Relaxed structures: Fd-3m YNi2(100) on I41/a CaZnF4(001)

1 cell of YNi2(100) on 1 of CaZnF4(001), with [011] along [100]; the film is strained by +4.3% and +4.3% in the plane and −4.1% along its normal. The learned potential PET-MAD placed the film on the substrate, for up to three pairs of terminations. DFT then relaxed up to 6 Å on each side of the interface, with the rest of the substrate held and the rest of the film rigid, and the same atoms of each slab alone.

The interface (7 Ca, 28 F, 14 Ni, 7 Y and 7 Zn atoms), relaxed in r2SCAN+rVV10:
63
Lattice="5.2394 0 0 0 5.2394 0 0 0 44.8" pbc="T T F"
F 1.107 1.304 7.178
F 4.13 3.938 7.179
Zn 5.238 0.001 7.985
Ca 2.618 2.621 8.186
F 3.884 0.942 9.028
F 1.35 4.298 9.03
F 1.386 1.712 9.938
F 3.85 3.537 9.937
Ca 2.618 0.003 10.841
Zn 5.237 2.623 10.897
F 4.291 1.244 11.848
F 0.95 3.996 11.848
F 1.665 1.271 12.614
F 3.575 3.968 12.614
Ca 0 0 13.612
Zn 2.62 2.62 13.612
F 3.968 1.665 14.611
F 1.271 3.575 14.611
F 1.271 0.955 15.344
F 3.968 4.285 15.344
Zn 2.62 0 16.343
Ca 0 2.62 16.343
F 3.575 1.348 17.341
F 1.665 3.891 17.341
F 0.955 1.348 18.075
F 4.285 3.891 18.075
Zn 0 0 19.073
Ca 2.62 2.62 19.073
F 3.891 0.955 20.071
F 1.348 4.285 20.071
F 1.331 1.709 20.824
F 3.925 3.515 20.967
Ca 2.604 0.032 21.722
Zn 0.022 2.556 22.029
F 4.53 0.798 22.562
F 1.35 3.783 22.936
F 1.799 1.279 23.528
F 4.173 3.14 23.804
Ca 0.171 5.105 24.337
Y 2.559 2.537 25.27
F 0.88 1.199 26.029
F 0.918 3.822 25.995
Zn 3.4 5.224 26.333
Y 0.837 5.185 27.985
Ni 3.455 1.465 28.056
Ni 3.461 3.748 28.052
Ni 2.036 2.608 29.565
Ni 4.865 2.607 29.58
Y 3.452 5.229 30.274
Ni 0.839 1.266 31.181
Ni 0.84 3.96 31.178
Y 3.456 2.612 32.007
Ni 2.145 5.232 32.84
Ni 4.765 5.233 32.843
Y 0.836 2.617 33.708
Ni 3.455 1.273 34.554
Ni 3.455 3.953 34.556
Y 0.835 5.237 35.363
Ni 2.174 2.616 36.178
Ni 4.732 2.616 36.178
Y 3.453 0.003 37.293
Ni 0.832 1.246 37.638
Ni 0.833 3.988 37.636

The strained slab of Fd-3m YNi2(100) alone (14 Ni and 7 Y atoms), relaxed in r2SCAN+rVV10:
21
Lattice="5.2394 0 0 0 5.2394 0 0 0 24" pbc="T T F"
Y 0.604 2.652 6.689
Ni 3.41 1.308 7.659
Ni 3.411 3.997 7.658
Y 0.812 0.032 8.466
Ni 2.034 2.652 9.153
Ni 4.752 2.653 9.201
Y 3.442 0.032 10.098
Ni 0.807 1.36 10.94
Ni 0.808 3.944 10.939
Y 3.417 2.652 11.775
Ni 2.12 0.031 12.599
Ni 4.74 0.032 12.603
Y 0.811 2.655 13.467
Ni 3.43 1.311 14.313
Ni 3.43 3.991 14.315
Y 0.81 0.036 15.122
Ni 2.149 2.655 15.937
Ni 4.707 2.654 15.937
Y 3.428 0.042 17.052
Ni 0.807 1.284 17.397
Ni 0.808 4.026 17.395

The interface (7 Ca, 28 F, 14 Ni, 7 Y and 7 Zn atoms), relaxed in r2SCAN+rVV10:
63
Lattice="5.2394 0 0 0 5.2394 0 0 0 44.8" pbc="T T F"
F 1.107 1.304 6.95
F 4.13 3.938 6.951
Zn 5.238 0.001 7.757
Ca 2.618 2.621 7.958
F 3.884 0.942 8.8
F 1.35 4.298 8.802
F 1.386 1.712 9.71
F 3.85 3.537 9.709
Ca 2.618 0.003 10.613
Zn 5.237 2.623 10.669
F 4.291 1.244 11.62
F 0.95 3.996 11.62
F 1.665 1.271 12.386
F 3.575 3.968 12.386
Ca 0 0 13.384
Zn 2.62 2.62 13.384
F 3.968 1.665 14.382
F 1.271 3.575 14.382
F 1.271 0.955 15.116
F 3.968 4.285 15.116
Zn 2.62 0 16.114
Ca 0 2.62 16.114
F 3.575 1.348 17.113
F 1.665 3.891 17.113
F 0.955 1.348 17.846
F 4.285 3.891 17.846
Zn 0 0 18.845
Ca 2.62 2.62 18.845
F 3.891 0.955 19.843
F 1.348 4.285 19.843
F 1.377 1.648 20.605
F 3.825 3.583 20.606
Zn 5.22 2.606 21.482
Ca 2.6 0.001 21.663
F 0.793 4.074 22.399
F 4.319 1.277 22.532
F 1.796 1.257 23.539
F 3.323 3.964 23.549
Ca 5.188 5.202 24.116
Zn 2.625 2.567 24.87
F 0.529 3.256 25.046
F 0.333 0.69 26.107
Ni 2.87 1.226 26.983
Ni 2.89 3.806 27.019
Y 0.218 2.589 27.098
Ni 1.586 5.133 28.582
Ni 4.164 5.143 28.581
Y 2.857 2.519 29.278
Ni 0.248 1.214 30.158
Ni 0.247 3.809 30.153
Y 2.87 5.133 30.992
Ni 1.558 2.516 31.846
Ni 4.178 2.517 31.85
Y 0.25 5.136 32.699
Ni 2.87 1.203 33.544
Ni 2.869 3.823 33.541
Y 0.25 2.518 34.372
Ni 1.609 5.135 35.285
Ni 4.13 5.134 35.283
Y 2.869 2.518 36.034
Ni 0.251 1.221 36.812
Ni 0.251 3.803 36.813
Y 2.866 5.136 37.79

The strained slab of Fd-3m YNi2(100) alone (14 Ni and 7 Y atoms), relaxed in r2SCAN+rVV10:
21
Lattice="5.2394 0 0 0 5.2394 0 0 0 24" pbc="T T F"
Ni 2.899 1.229 6.64
Ni 2.899 3.801 6.64
Y 0.28 2.517 6.962
Ni 1.544 5.135 8.097
Ni 4.253 5.135 8.097
Y 2.9 2.514 8.902
Ni 0.278 1.21 9.719
Ni 0.278 3.82 9.719
Y 2.897 5.134 10.587
Ni 1.587 2.515 11.427
Ni 4.206 2.516 11.43
Y 0.278 5.135 12.279
Ni 2.898 1.202 13.125
Ni 2.898 3.822 13.122
Y 0.279 2.516 13.952
Ni 1.638 5.134 14.865
Ni 4.158 5.133 14.864
Y 2.898 2.517 15.614
Ni 0.28 1.22 16.392
Ni 0.279 3.802 16.394
Y 2.894 5.135 17.371
